Relaxed point defects in PbCa2O4 (Fd-3m)

Each is one defect in a periodic cell, named by the atoms that it adds and removes. Nearby atoms may have rearranged, and its site needn't be the most stable one. Unless it was free, the lattice is the bulk crystal's, which may come from another functional.

Pb in place of one Ca atom (Ca15O32Pb9, charge +2), loosely relaxed in r2SCAN:
56
Lattice="0 0 9.4591 0 -9.4591 0 9.4591 0 0" pbc="T T T"
O 7.052 -9.431 0.022
O 4.754 -7.097 0.002
O 2.361 -4.703 0.006
O 0.026 -2.403 0.019
Pb 1.167 -8.293 1.162
Pb 5.946 -3.516 1.193
Ca 4.697 -7.125 2.33
O 7.021 -7.121 2.333
Ca 2.336 -4.761 2.332
O 2.339 -2.437 2.335
O 4.753 -9.452 2.357
O 2.381 -7.076 2.377
O 0.009 -4.707 2.358
Ca 9.457 -2.36 2.354
O 7.118 -2.34 2.43
Ca 7.099 -0.001 2.353
O 9.432 -0.026 2.399
O 4.71 -4.748 2.509
Pb 8.255 -5.945 3.508
Pb 3.513 -1.199 3.51
O 0.01 -7.095 4.747
Ca 2.336 -7.122 4.692
O 4.71 -6.941 4.705
O 2.514 -4.749 4.706
Pb 4.727 -4.731 4.72
O 6.94 -4.71 4.741
O 4.745 -2.519 4.742
O 9.445 -2.362 4.701
Ca -0.001 0.001 4.725
O 7.096 -0.012 4.698
O 2.361 -9.447 4.751
Ca 7.119 -2.337 4.754
Pb 5.944 -8.259 5.937
Pb 1.199 -3.514 5.938
O 4.745 -4.711 6.933
O 2.339 -7.118 7.015
O 0.024 -9.434 7.051
Ca -0.001 -7.099 7.094
O 7.117 -7.02 7.113
O 9.447 -4.752 7.091
Ca 7.121 -4.696 7.114
O 7.075 -2.381 7.07
O 2.435 -2.339 7.114
Ca 4.76 -2.336 7.118
Ca 2.358 0.001 7.095
O 4.704 -0.008 7.091
Pb 3.512 -5.945 8.254
Pb 8.288 -1.167 8.288
O 9.431 -7.056 9.429
O 7.096 -4.756 9.439
O 4.703 -2.363 9.446
O 2.403 -0.027 9.426
Ca 7.098 -7.1 9.453
Ca 9.458 -4.729 9.455
Ca 2.357 -2.359 9.455
Ca 4.727 0 9.453
